Relaxed structures from a DFT study of an O vacancy in amorphous In-Ga oxide (In:Ga = 3:1)

They can include metastable forms and reference structures, such as a clean host or a free molecule. Learned potentials proposed many of the starting structures, and made any amorphous part.

A periodic cell (Ga18In54O107, charge +2), relaxed in HSE06:
179
Lattice="13.2593 0 0 0 13.2593 0 0 0 13.2593" pbc="T T T"
O 2.364 2.549 0.001
In 4.402 1.643 0.122
O 1.802 7.918 0.109
In 4.625 10.998 0.22
In 8.27 10.522 0.416
Ga 5.463 4.77 0.47
In 3.748 7.382 0.529
O 7.191 8.757 0.532
O 0.607 0.36 0.634
O 10.401 9.63 0.58
O 0.406 4.785 0.687
O 11.677 6.793 0.7
Ga 2.136 4.166 0.875
O 7.336 4.322 0.874
In 11.359 11.538 0.948
Ga 1.3 11.928 0.92
O 10.299 4.503 1.048
O 4.054 13.088 1.028
O 5.534 6.477 1.076
O 8.993 6.791 1.191
O 13.225 10.742 1.359
O 11.859 2.076 1.509
O 4.871 3.248 1.452
O 8.547 0.963 1.855
In 7.066 2.457 1.944
Ga 8.699 5.038 2.023
In 7.026 7.496 2.145
In 10.611 8.048 2.062
In 12.119 5.081 2.162
O 4.538 10.292 2.156
O 7.884 11.059 2.358
In 0.363 1.183 2.554
O 2.562 4.489 2.607
O 3.24 7.312 2.575
Ga 3.243 0.01 2.667
O 1.654 12.268 2.74
O 10.969 12.494 2.76
O 2.474 1.677 2.919
In 10.338 2.26 2.866
O 8.627 3.462 3.062
O 0.251 6.356 3.131
In 8.861 12.631 3.221
Ga 2.038 6.12 3.292
O 11.71 9.247 3.361
In 0.226 10.47 3.417
In 6.018 11.021 3.41
In 3.996 3.206 3.469
O 7.753 5.916 3.481
O 10.771 6.395 3.462
O 6.438 8.835 3.61
O 11.65 3.755 3.682
In 3.892 8.899 3.693
O 6.149 2.348 3.823
O 4.429 12.894 3.966
O 1.834 9.387 4.17
O 12.578 1.17 4.32
O 5.049 4.828 4.395
O 9.823 1.005 4.453
O 9.092 8.43 4.533
O 7.048 12.493 4.467
Ga 11.339 12.97 4.723
In 6.977 4.145 4.779
In 12.397 6.638 4.849
O 1.141 3.192 5.05
In 10.628 9.831 4.996
O 4.523 10.404 5.036
O 12.543 11.49 4.991
O 9.673 11.662 5.05
Ga 12.565 3.043 5.091
O 2.357 6.064 5.097
In 9.236 6.295 5.065
Ga 7.348 8.523 5.204
In 5.82 0.822 5.27
O 4.786 7.781 5.323
O 4.019 2.268 5.435
Ga 4.208 6.097 5.407
In 3.302 11.972 5.557
Ga 2.213 1.915 5.742
O 1.836 0.168 5.765
O 8.784 4.184 5.806
O 13.025 8.341 5.848
Ga 1.464 9.041 5.945
In 9.291 2.101 6.119
O 12.852 4.983 6.095
O 7.468 6.958 6.278
In 7.948 11.785 6.268
O 10.818 6.639 6.376
O 6.997 9.896 6.395
O 11.314 2.791 6.462
O 7.644 0.648 6.649
O 1.735 10.843 6.588
In 1.574 4.809 6.676
O 4.843 12.88 6.676
O 11.427 13.179 6.743
O 6.464 3.264 6.799
In 0.281 12.484 6.769
In 4.899 9.331 6.856
O 3.922 5.333 7.075
O 2.786 8.483 7.113
O 10.547 9.725 7.076
In 4.476 3.354 7.317
O 2.298 2.894 7.381
In 11.289 4.804 7.53
In 11.785 8.192 7.602
Ga 7.06 7.037 8.098
In 10.913 11.539 8.088
O 9.374 1.993 8.243
O 8.757 11.758 8.247
In 11.645 1.566 8.284
In 7.817 3.72 8.345
O 5.377 7.869 8.344
O 4.096 10.63 8.328
O 0.355 0.756 8.438
O 12.968 11.317 8.408
Ga 4.613 12.395 8.4
O 1.543 5.89 8.471
In 3.379 6.915 8.455
O 9.505 4.83 8.603
O 0.295 8.711 8.555
In 1.966 10.026 8.617
In 8.054 0.514 8.854
O 12.214 3.488 8.895
O 6.744 5.426 9.007
O 11.676 6.597 9.046
O 8.506 7.716 9.077
O 3.093 13.119 9.101
In 2.109 1.713 9.151
O 4.219 2.595 9.199
In 8.521 9.761 9.353
O 6.011 13.218 9.375
O 6.522 10.208 9.541
O 11.208 13.16 9.689
In 0.38 7.103 9.757
O 7.103 2.479 10.032
O 2.893 8.51 10.013
O 10.479 10.291 9.958
Ga 5.419 1.634 10.141
O 4.047 5.796 10.097
In 9.809 6.211 10.057
In 13.201 12.381 10.187
In 4.937 9.075 10.409
O 1.581 10.94 10.472
O 1.618 3.124 10.589
Ga 5.806 5.755 10.566
In 12.896 3.992 10.712
O 8.299 13.033 10.867
In 6.669 11.676 10.991
In 2.767 4.68 11.124
O 6.188 7.459 11.104
In 10.15 12.093 11.147
In 3.03 12.465 11.116
O 1.317 0.397 11.153
O 0.849 5.686 11.231
O 4.653 11.195 11.292
O 4.358 0.946 11.475
O 13.132 8.337 11.534
O 8.315 9.979 11.568
O 11.218 4.829 11.747
O 10.066 7.582 11.719
O 8.578 5.55 11.773
In 11.307 9.317 11.772
O 12.634 2.315 11.928
O 5.782 4.44 11.886
In 1.987 9.366 11.887
In 7.705 3.541 12.026
O 11.992 11.399 11.994
In 7.933 7.845 12.107
O 9.228 2.207 12.409
Ga 0.949 1.591 12.493
O 4.143 9.017 12.551
Ga 10.211 5.967 12.939
In 11.034 2.932 13.017
In 0.233 6.712 12.988
O 2.459 11.24 12.981
In 8.129 0.458 13.056
O 3.356 5.213 13.108
O 6.68 11.917 13.086
O 6.563 1.827 13.18
O 9.62 12.24 13.199

A periodic cell (Ga18In54O107, charge +2), relaxed in r2SCAN:
179
Lattice="13.2593 0 0 0 13.2593 0 0 0 13.2593" pbc="T T T"
O 1.603 7.708 0.04
In 4.711 1.229 0.246
In 4.385 10.815 0.219
Ga 5.39 4.466 0.396
In 3.48 7.076 0.497
O 0.03 13.176 0.526
O 1.498 2.224 0.591
In 8.413 10.659 0.634
O 0.168 4.774 0.715
O 5.341 6.24 0.776
O 11.437 6.896 0.791
O 10.36 9.69 0.764
Ga 1.862 4.025 0.91
In 11.537 11.78 0.925
O 7.228 4.069 0.973
Ga 1.224 11.781 1.042
O 3.57 12.929 0.999
O 10.161 4.528 1.105
In 6.802 7.597 1.137
O 8.728 6.712 1.253
O 4.732 3.032 1.377
O 11.852 2.095 1.462
O 13.165 10.557 1.548
O 6.232 0.539 1.566
O 8.834 0.999 1.945
Ga 8.492 4.996 2.124
In 7.135 2.296 2.228
In 12.003 5.215 2.248
O 4.677 10.599 2.194
In 0.43 1.302 2.305
In 10.306 8.079 2.265
O 7.894 11.162 2.531
O 2.46 4.584 2.571
O 3.203 7.434 2.559
Ga 3.093 0.116 2.741
O 1.45 12.521 2.732
In 10.345 2.319 2.838
O 6.14 8.317 2.909
In 5.987 12.076 2.854
O 11.093 12.393 2.91
O 0.196 6.526 3.142
O 2.473 1.789 3.192
O 8.632 3.491 3.238
Ga 1.989 6.243 3.28
In 9.035 12.63 3.446
In 3.965 3.276 3.463
O 10.66 6.349 3.539
In 4.161 9.037 3.532
In 0.005 10.306 3.631
O 11.655 3.783 3.701
O 7.637 5.834 3.742
O 11.469 9.09 3.763
O 6.072 2.514 3.972
O 4.382 13.021 3.972
O 1.989 9.619 4.141
O 12.818 1.294 4.216
O 8.69 8.252 4.194
O 4.966 4.928 4.324
Ga 6.924 7.545 4.401
O 10.041 1.012 4.489
O 7.084 12.898 4.476
Ga 11.677 13.124 4.633
In 12.35 7.107 4.802
Ga 12.627 3.012 5.016
In 6.885 4.225 4.962
O 2.355 6.282 5.099
O 4.644 10.351 5.126
O 12.723 11.653 5.103
In 9.306 6.174 5.215
O 1.156 3.361 5.262
O 5.178 7.715 5.25
In 9.947 9.465 5.288
Ga 4.188 6.17 5.385
O 9.509 11.514 5.355
In 5.86 1.155 5.558
O 4.028 2.382 5.615
In 3.46 11.976 5.572
Ga 2.241 1.981 5.85
O 1.998 0.201 5.913
O 13.25 8.675 5.884
Ga 1.759 9.14 5.903
O 8.774 4.1 6.009
In 9.505 2.065 6.17
O 12.813 5.497 6.162
O 10.714 7.47 6.164
O 7.489 6.692 6.284
In 7.61 11.95 6.3
O 11.493 2.943 6.483
O 11.53 0.196 6.625
In 1.538 4.949 6.66
O 1.957 10.885 6.745
O 5.113 12.785 6.739
O 7.706 0.839 6.762
In 0.424 12.436 6.848
O 6.341 3.259 6.852
In 5.154 9.321 6.877
O 7.184 9.995 6.92
O 3.935 5.387 7.051
O 3.049 8.476 7.065
O 10.281 9.784 7.455
O 2.287 2.894 7.572
In 4.409 3.428 7.59
In 11.484 4.882 7.601
In 12.012 8.606 7.656
In 10.722 11.86 7.664
Ga 7.11 6.951 8.083
In 7.943 3.791 8.196
O 12.652 11.158 8.225
O 9.583 2.046 8.295
O 8.68 11.976 8.275
In 11.746 1.627 8.358
O 5.487 7.857 8.4
O 0.361 0.622 8.511
O 9.623 4.983 8.495
O 1.655 5.846 8.52
In 3.483 6.915 8.496
O 4.403 10.59 8.526
Ga 4.638 12.434 8.478
O 0.551 8.713 8.635
In 8.44 9.848 8.651
In 2.277 9.973 8.661
O 12.378 3.544 8.944
O 11.718 6.74 8.936
In 8.078 0.708 8.975
O 6.795 5.378 9.029
O 8.463 7.751 9.147
O 3.039 13.021 9.108
In 2.093 1.632 9.299
O 5.951 0.028 9.531
O 4.209 2.706 9.546
O 11.138 13.06 9.577
In 0.405 7.022 9.733
O 7.192 2.535 9.812
O 4.117 5.788 10.132
In 9.998 6.121 10.142
O 2.967 8.456 10.079
In 13.085 12.159 10.079
O 6.87 9.954 10.195
O 1.542 10.856 10.419
Ga 5.455 1.696 10.523
Ga 5.889 5.718 10.617
In 4.954 8.996 10.606
O 9.591 10.055 10.696
O 1.589 2.941 10.847
In 12.956 3.938 10.836
O 8.286 13.083 10.922
In 2.871 4.497 11.009
In 6.569 11.84 11.025
In 10.09 12.099 11.114
O 1.105 0.251 11.163
O 0.92 5.63 11.205
O 6.228 7.386 11.243
In 8.058 8.409 11.242
In 2.883 12.406 11.199
O 4.593 11.15 11.392
O 12.986 8.277 11.501
O 4.026 0.897 11.578
O 8.692 5.291 11.702
O 12.34 2.178 11.795
In 7.732 3.422 11.838
O 5.775 4.314 11.818
O 11.373 5.054 11.811
O 9.951 7.534 11.768
O 11.948 11.276 11.848
In 1.791 9.223 11.878
In 11.196 9.259 12.001
O 6.431 1.674 12.24
Ga 0.531 1.319 12.53
O 9.199 2.149 12.508
O 4.068 8.841 12.681
In 13.187 6.575 12.887
Ga 9.972 6.003 13.033
O 2.247 11.021 12.998
In 10.961 3.019 13.063
O 3.16 4.865 13.078
O 7.429 9.044 13.125
O 6.826 11.865 13.078
In 8.056 0.471 13.194
O 9.701 12.284 13.232

A periodic cell (Ga18In54O107, charge +2), relaxed in HSE06:
179
Lattice="13.2593 0 0 0 13.2593 0 0 0 13.2593" pbc="T T T"
O 1.603 7.732 0.029
In 4.763 1.264 0.227
In 4.32 10.82 0.242
Ga 5.489 4.483 0.425
In 3.473 7.084 0.505
O 13.244 13.163 0.534
O 1.463 2.236 0.593
In 8.421 10.653 0.612
O 0.156 4.804 0.726
O 5.35 6.264 0.744
O 11.438 6.897 0.776
O 10.36 9.681 0.754
Ga 1.844 4.038 0.917
In 11.512 11.767 0.944
O 3.688 12.933 1.002
O 7.245 4.07 1.063
O 10.176 4.544 1.104
Ga 1.171 11.773 1.051
In 6.818 7.599 1.157
O 4.692 3.075 1.325
O 8.737 6.713 1.276
O 11.863 2.11 1.466
O 6.283 0.591 1.55
O 13.135 10.565 1.591
O 8.879 0.989 1.956
Ga 8.532 4.996 2.161
In 10.341 8.065 2.241
O 4.725 10.575 2.187
In 0.445 1.306 2.308
In 7.219 2.291 2.273
In 12.003 5.213 2.251
O 7.894 11.187 2.49
O 2.453 4.59 2.574
O 3.193 7.44 2.561
Ga 3.128 0.138 2.708
O 1.48 12.577 2.68
In 5.999 12.105 2.797
In 10.396 2.288 2.87
O 6.135 8.277 2.924
O 11.083 12.39 2.917
O 2.515 1.806 3.163
O 0.189 6.52 3.161
O 8.708 3.481 3.255
Ga 1.985 6.243 3.289
In 3.983 3.294 3.43
In 9.039 12.617 3.441
O 10.655 6.349 3.538
In 4.17 9.031 3.53
O 11.688 3.783 3.698
In 13.239 10.26 3.657
O 7.642 5.811 3.765
O 11.445 9.076 3.761
O 6.098 2.518 3.972
O 4.39 12.997 3.953
O 1.948 9.592 4.137
O 12.797 1.292 4.19
O 4.963 4.917 4.34
O 8.663 8.232 4.253
Ga 6.908 7.524 4.428
O 10.042 0.995 4.515
O 7.078 12.878 4.458
Ga 11.684 13.104 4.637
In 12.347 7.07 4.819
Ga 12.636 2.999 5.018
In 6.877 4.225 4.986
O 2.353 6.256 5.103
O 4.565 10.319 5.146
O 12.756 11.653 5.088
In 9.288 6.188 5.216
O 1.154 3.352 5.278
O 5.165 7.706 5.26
In 9.944 9.452 5.284
O 9.492 11.481 5.311
Ga 4.181 6.161 5.396
In 5.845 1.118 5.522
O 4.049 2.37 5.608
In 3.448 11.985 5.562
O 1.995 0.211 5.901
Ga 2.262 1.989 5.852
O 13.238 8.646 5.887
Ga 1.744 9.151 5.908
O 8.781 4.103 6.015
In 9.491 2.077 6.161
O 12.81 5.492 6.204
O 10.71 7.451 6.157
O 7.474 6.667 6.298
In 7.646 11.953 6.28
O 11.495 2.925 6.475
O 11.562 0.154 6.628
O 7.678 0.83 6.746
In 1.538 4.947 6.677
O 1.952 10.889 6.748
O 5.061 12.798 6.733
O 6.353 3.302 6.857
In 5.125 9.334 6.891
O 7.144 10.043 6.944
In 0.435 12.45 6.852
O 3.923 5.383 7.06
O 3.015 8.476 7.084
O 10.302 9.785 7.444
O 2.299 2.917 7.555
In 4.421 3.424 7.567
In 11.47 4.845 7.608
In 11.985 8.547 7.639
In 10.768 11.845 7.709
Ga 7.092 6.959 8.09
In 7.935 3.812 8.189
O 8.722 11.974 8.245
In 11.753 1.606 8.339
O 9.595 2.005 8.261
O 12.698 11.201 8.251
O 5.465 7.855 8.375
O 0.382 0.653 8.511
O 9.626 4.959 8.521
O 1.646 5.877 8.526
In 3.483 6.917 8.5
O 4.372 10.592 8.537
Ga 4.623 12.433 8.473
O 0.498 8.73 8.647
In 8.426 9.866 8.641
In 2.248 9.963 8.663
In 8.088 0.694 8.949
O 11.7 6.721 8.937
O 12.339 3.521 8.954
O 6.811 5.394 9.055
O 8.438 7.787 9.129
O 3.04 13.036 9.126
In 2.123 1.661 9.281
O 4.249 2.606 9.457
O 5.962 13.254 9.523
O 11.161 13.056 9.592
In 0.372 7.037 9.725
O 7.223 2.527 9.778
O 4.113 5.74 10.109
O 2.967 8.459 10.082
In 13.105 12.172 10.099
In 10.01 6.079 10.168
O 6.857 9.971 10.203
O 1.564 10.86 10.432
Ga 5.456 1.655 10.494
Ga 5.875 5.724 10.628
In 4.936 9.03 10.623
O 9.58 10.056 10.696
O 1.594 2.995 10.785
In 12.928 3.919 10.831
O 8.308 13.075 10.885
In 2.768 4.61 11.037
In 6.579 11.849 11.037
In 10.098 12.091 11.111
O 1.106 0.252 11.193
O 0.841 5.647 11.194
O 6.203 7.412 11.208
In 8.042 8.411 11.222
In 2.894 12.428 11.194
O 4.599 11.171 11.435
O 12.971 8.279 11.51
O 4.042 0.899 11.586
O 8.691 5.269 11.708
O 12.335 2.191 11.822
In 7.748 3.394 11.757
O 5.83 4.338 11.846
O 11.341 5.021 11.796
O 9.932 7.524 11.753
O 11.943 11.257 11.83
In 1.789 9.238 11.878
In 11.179 9.253 11.98
O 6.453 1.667 12.192
O 9.187 2.163 12.531
Ga 0.495 1.298 12.557
O 4.036 8.857 12.684
In 13.197 6.601 12.904
Ga 9.964 5.995 13.033
O 2.217 11.039 13.021
In 10.949 3.02 13.081
O 3.065 4.947 13.073
O 7.457 9.021 13.128
O 6.892 11.897 13.064
In 8.081 0.476 13.198
O 9.718 12.278 13.222

A periodic cell (Ga18In54O107, charge +2), relaxed in r2SCAN:
179
Lattice="13.2593 0 0 0 13.2593 0 0 0 13.2593" pbc="T T T"
In 4.328 1.645 0.131
O 1.593 7.853 0.127
O 9.777 12.424 0.109
O 2.187 2.386 0.208
In 4.641 10.955 0.208
Ga 5.352 4.746 0.423
In 3.509 7.274 0.508
In 8.439 10.64 0.462
O 0.286 0.086 0.56
O 0.258 4.766 0.73
O 11.485 6.835 0.814
Ga 1.978 4.103 0.912
O 7.217 4.403 0.941
O 5.37 6.489 0.92
In 11.495 11.446 0.914
Ga 1.33 11.836 1.025
O 10.273 9.732 1.079
O 3.973 13.133 1.095
O 10.133 4.549 1.157
O 8.778 6.85 1.29
O 4.804 3.242 1.443
In 6.868 7.77 1.423
O 11.653 2.043 1.498
O 0.04 10.589 1.523
O 8.526 1.073 1.922
In 6.965 2.515 1.952
Ga 8.492 5.162 2.151
O 4.493 10.42 2.166
In 12.035 5.157 2.266
In 10.407 8.039 2.28
O 7.87 11.127 2.413
In 12.981 0.709 2.495
O 2.518 4.528 2.604
O 3.174 7.339 2.595
Ga 3.196 0.108 2.757
O 1.567 12.439 2.77
O 11.256 12.564 2.778
In 10.164 2.432 2.856
O 8.463 3.587 3.178
O 0.209 6.438 3.196
O 6.268 8.656 3.178
In 8.92 12.715 3.22
Ga 1.987 6.133 3.339
O 2.627 1.736 3.377
In 5.989 11.193 3.391
In 4.038 3.282 3.486
O 10.7 6.339 3.578
In 4.01 8.895 3.62
In 0.13 10.351 3.622
O 11.604 3.728 3.711
O 11.674 9.045 3.7
O 6.109 2.36 3.834
O 7.618 5.962 3.779
O 4.459 12.82 3.965
O 8.834 8.285 4.3
O 1.981 9.543 4.261
O 9.881 1.047 4.436
O 5.055 4.865 4.386
O 12.661 1.146 4.474
O 7.085 12.623 4.486
Ga 6.998 7.653 4.601
In 6.975 4.112 4.879
In 12.385 6.931 4.91
Ga 11.361 12.977 4.864
In 10.161 9.719 4.95
O 4.742 10.324 5.044
O 9.682 11.733 5.003
Ga 12.591 3.006 5.064
O 1.141 3.3 5.089
O 2.404 6.16 5.137
O 12.65 11.596 5.115
In 5.807 0.895 5.345
In 9.309 6.198 5.251
O 5.14 7.693 5.275
Ga 2.268 1.893 5.421
Ga 4.239 6.107 5.433
In 3.382 11.882 5.544
O 4.118 2.266 5.552
O 1.994 0.161 5.861
O 8.82 4.128 5.944
O 13.143 8.531 5.987
Ga 1.617 9.061 6.027
O 12.863 5.193 6.094
In 9.433 2.078 6.177
O 7.518 6.829 6.341
In 7.912 11.937 6.302
O 11.417 2.863 6.511
O 10.839 6.92 6.452
O 7.685 0.769 6.713
In 1.559 4.796 6.674
O 1.91 10.858 6.723
O 5 12.71 6.682
O 11.357 0.02 6.802
O 6.443 3.277 6.838
In 0.392 12.519 6.808
In 5.161 9.332 6.895
O 7.218 10.027 6.858
O 10.308 9.807 6.975
O 4.028 5.374 7.101
O 3.04 8.475 7.056
O 2.302 2.889 7.347
In 4.439 3.357 7.374
In 11.413 4.955 7.57
In 11.786 8.493 7.795
Ga 7.093 6.937 8.14
In 10.927 11.607 8.072
In 11.686 1.635 8.347
O 9.473 2.062 8.323
In 7.906 3.755 8.277
O 8.807 11.9 8.3
O 5.478 7.867 8.4
O 12.964 11.297 8.365
Ga 4.636 12.373 8.417
O 0.347 0.73 8.498
O 9.56 4.942 8.54
O 1.64 5.833 8.51
In 3.458 6.914 8.471
In 8.57 9.714 8.517
O 4.355 10.542 8.528
O 0.465 8.719 8.577
In 2.144 10.005 8.681
In 8.102 0.627 8.939
O 12.251 3.561 8.955
In 2.121 1.717 9.104
O 6.778 5.359 9.071
O 11.735 6.649 9.08
O 3.091 13.062 9.098
O 8.464 7.707 9.197
O 4.198 2.601 9.279
O 10.681 9.747 9.402
O 6.032 13.193 9.403
In 0.459 7.069 9.741
O 11.212 13.106 9.743
O 7.12 2.448 10
O 2.912 8.464 10.044
O 4.099 5.817 10.132
O 6.952 9.928 10.081
Ga 5.431 1.636 10.174
In 9.934 6.098 10.167
In 13.211 12.326 10.195
In 4.938 9.041 10.501
O 1.609 10.915 10.498
O 1.641 3.056 10.642
Ga 5.855 5.739 10.629
In 12.957 3.978 10.789
O 8.312 13.137 10.941
In 6.697 11.773 10.988
In 2.799 4.644 11.062
O 1.299 0.36 11.201
O 6.179 7.425 11.196
In 3.029 12.451 11.154
O 0.895 5.675 11.264
O 4.704 11.172 11.321
In 10.148 12.174 11.275
In 7.995 8.442 11.356
In 11.212 9.293 11.393
O 4.378 0.896 11.498
O 13.058 8.301 11.481
O 9.957 7.575 11.745
O 9.226 10.277 11.661
O 8.655 5.352 11.766
O 5.72 4.353 11.87
O 11.332 4.988 11.859
In 1.88 9.328 11.931
O 12 11.274 11.914
O 12.57 2.296 11.971
In 7.674 3.504 12.026
O 9.241 2.227 12.419
Ga 0.813 1.458 12.587
O 4.021 8.971 12.603
In 13.234 6.66 12.94
In 10.996 3.069 13.048
Ga 10.006 6.034 13.034
O 2.453 11.222 13.016
In 8.157 0.517 13.115
O 3.261 5.083 13.116
O 6.786 11.981 13.085
O 6.536 1.853 13.189
O 7.141 9.108 13.197

A periodic cell (Ga18In54O107, charge +2), relaxed in HSE06:
179
Lattice="13.2593 0 0 0 13.2593 0 0 0 13.2593" pbc="T T T"
In 4.343 1.645 0.131
O 1.604 7.848 0.08
O 9.766 12.403 0.102
O 2.195 2.396 0.199
In 4.603 10.963 0.213
Ga 5.363 4.748 0.42
In 3.505 7.283 0.514
In 8.415 10.638 0.471
O 0.28 0.094 0.559
O 0.278 4.799 0.752
O 11.495 6.843 0.808
Ga 1.989 4.109 0.912
O 7.219 4.4 0.949
O 5.362 6.493 0.902
In 11.457 11.4 0.921
Ga 1.31 11.843 1.027
O 10.219 9.734 1.147
O 3.984 13.149 1.104
O 10.152 4.562 1.153
O 8.781 6.842 1.299
O 4.81 3.246 1.431
In 6.872 7.752 1.409
O 11.607 2.025 1.496
O 0.017 10.616 1.554
O 8.515 1.061 1.929
In 6.978 2.513 1.954
Ga 8.505 5.154 2.146
O 4.513 10.411 2.162
In 12.044 5.165 2.27
In 10.409 8.022 2.287
O 7.822 11.165 2.403
In 12.912 0.671 2.467
O 2.544 4.534 2.599
O 3.157 7.356 2.593
O 1.568 12.474 2.75
Ga 3.191 0.126 2.756
O 11.214 12.546 2.768
In 10.163 2.423 2.879
O 8.474 3.578 3.161
O 0.215 6.415 3.232
O 6.26 8.605 3.159
In 8.903 12.714 3.225
Ga 1.998 6.126 3.348
O 2.682 1.759 3.402
In 5.962 11.229 3.394
In 4.072 3.3 3.48
O 10.712 6.34 3.585
In 4.02 8.896 3.615
In 0.113 10.324 3.636
O 11.624 3.715 3.693
O 11.656 9.049 3.707
O 6.125 2.365 3.835
O 7.636 5.944 3.786
O 4.444 12.816 3.966
O 8.825 8.279 4.311
O 1.967 9.531 4.256
O 12.628 1.123 4.436
O 5.076 4.86 4.408
O 9.866 1.043 4.453
O 7.075 12.624 4.502
Ga 6.992 7.632 4.59
In 6.993 4.107 4.885
In 12.387 6.907 4.931
Ga 11.347 12.959 4.868
Ga 12.581 2.957 5.046
In 10.143 9.708 4.952
O 4.728 10.327 5.041
O 9.67 11.721 4.994
O 1.117 3.272 5.117
O 2.427 6.114 5.141
O 12.662 11.603 5.101
In 9.306 6.204 5.25
In 5.802 0.892 5.341
O 5.135 7.699 5.272
Ga 2.295 1.9 5.415
Ga 4.257 6.105 5.449
O 4.145 2.272 5.57
In 3.379 11.893 5.555
O 1.992 0.171 5.862
O 8.842 4.126 5.913
O 13.15 8.51 5.989
Ga 1.616 9.068 6.024
O 12.865 5.211 6.142
In 9.42 2.089 6.184
O 7.515 6.83 6.337
In 7.923 11.949 6.303
O 10.832 6.907 6.447
O 11.418 2.845 6.503
O 7.679 0.767 6.72
In 1.551 4.793 6.679
O 1.91 10.861 6.721
O 4.976 12.732 6.681
In 0.393 12.525 6.802
O 11.379 13.254 6.805
O 6.47 3.311 6.853
In 5.157 9.345 6.894
O 7.209 10.061 6.877
O 10.325 9.807 6.966
O 4.071 5.394 7.121
O 3.031 8.482 7.063
O 2.329 2.923 7.342
In 4.462 3.378 7.368
In 11.401 4.935 7.575
In 11.781 8.478 7.776
Ga 7.088 6.947 8.134
In 10.945 11.594 8.08
In 11.69 1.621 8.333
O 9.474 2.044 8.316
In 7.897 3.752 8.314
O 8.83 11.902 8.286
O 5.477 7.882 8.386
O 12.98 11.322 8.37
Ga 4.633 12.385 8.415
O 0.355 0.75 8.488
O 9.555 4.927 8.547
O 1.648 5.864 8.495
In 3.466 6.923 8.473
In 8.564 9.729 8.512
O 4.345 10.559 8.511
O 0.445 8.726 8.587
In 2.138 9.998 8.677
In 8.112 0.615 8.941
O 12.212 3.544 8.969
In 2.133 1.737 9.076
O 6.79 5.377 9.085
O 11.717 6.646 9.069
O 3.102 13.088 9.111
O 4.221 2.575 9.239
O 8.455 7.73 9.183
O 10.675 9.749 9.384
O 6.038 13.186 9.405
In 0.433 7.061 9.721
O 11.224 13.083 9.759
O 7.125 2.441 10.003
O 2.937 8.486 10.042
O 4.091 5.812 10.133
O 6.952 9.947 10.096
Ga 5.434 1.628 10.164
In 9.925 6.089 10.164
In 13.218 12.328 10.198
In 4.947 9.056 10.509
O 1.619 10.917 10.492
O 1.647 3.08 10.6
Ga 5.847 5.752 10.628
In 12.948 3.96 10.784
O 8.321 13.12 10.933
In 6.686 11.785 10.996
In 2.766 4.677 11.066
In 3.027 12.465 11.144
O 1.29 0.35 11.216
O 0.862 5.671 11.243
O 6.184 7.444 11.173
In 8.003 8.453 11.348
O 4.694 11.186 11.337
In 10.146 12.149 11.28
In 11.218 9.278 11.353
O 4.386 0.908 11.502
O 13.05 8.285 11.467
O 9.957 7.565 11.723
O 9.247 10.254 11.673
O 8.676 5.334 11.767
O 5.747 4.373 11.874
O 11.334 4.971 11.861
In 1.899 9.332 11.913
O 11.985 11.244 11.923
O 12.589 2.324 12.008
In 7.679 3.506 12.039
O 9.232 2.228 12.434
Ga 0.819 1.456 12.598
O 4.019 8.98 12.612
In 13.237 6.663 12.93
Ga 10.023 6.028 13.026
O 2.436 11.227 13.021
In 8.164 0.512 13.12
In 10.985 3.066 13.052
O 3.25 5.094 13.104
O 6.793 11.982 13.074
O 6.548 1.85 13.204
O 7.172 9.082 13.197
